Relaxed structures from a DFT study of a free-standing (001) film of 6 cation layers cut from polar orthorhombic (Pca21) HfO2; polar axis c, with 1 × (F⁻ added on the positive face and O replaced by F on the negative face) per 26 Å² cell

They can include metastable forms, forms that only their symmetry keeps from distorting, and reference structures, such as a clean host or a free molecule. Many lattices were held, and may come from another functional. Learned potentials proposed many of the starting structures, and made any amorphous part.

A film (2 F, 12 Hf and 23 O atoms), relaxed in r2SCAN+rVV10:
37
Lattice="5.0147 0 0 0 5.2247 0 0 0 29" pbc="T T F"
F 2.178 1.143 7.015
O 0.345 3.291 7.735
O 4.369 0.522 8.197
Hf 3.724 2.355 8.328
Hf 1.16 5.06 8.327
O 2.666 3.886 9.291
O 2.164 1.304 9.498
O 4.497 2.091 10.247
O 0.449 4.622 10.278
Hf 3.637 0.196 10.663
Hf 1.342 2.795 10.754
O 2.746 3.972 11.9
O 2.29 1.354 11.974
O 4.608 0.647 12.59
O 0.436 3.246 12.656
Hf 3.686 2.425 13.213
Hf 1.34 5.054 13.205
O 2.732 3.863 14.443
O 2.293 1.246 14.473
O 4.63 1.947 15.09
O 0.396 4.569 15.099
Hf 3.661 0.172 15.715
Hf 1.361 2.791 15.711
O 2.294 1.378 16.997
O 2.718 3.985 16.965
O 4.616 0.671 17.594
O 0.382 3.283 17.585
Hf 1.317 5.06 18.212
Hf 3.718 2.419 18.272
O 2.687 3.874 19.415
O 2.268 1.246 19.5
O 0.29 4.516 20.122
O 4.637 1.932 20.22
Hf 3.517 0.104 20.734
Hf 1.464 2.863 20.736
O 2.544 4.084 21.896
F 2.354 1.456 21.985
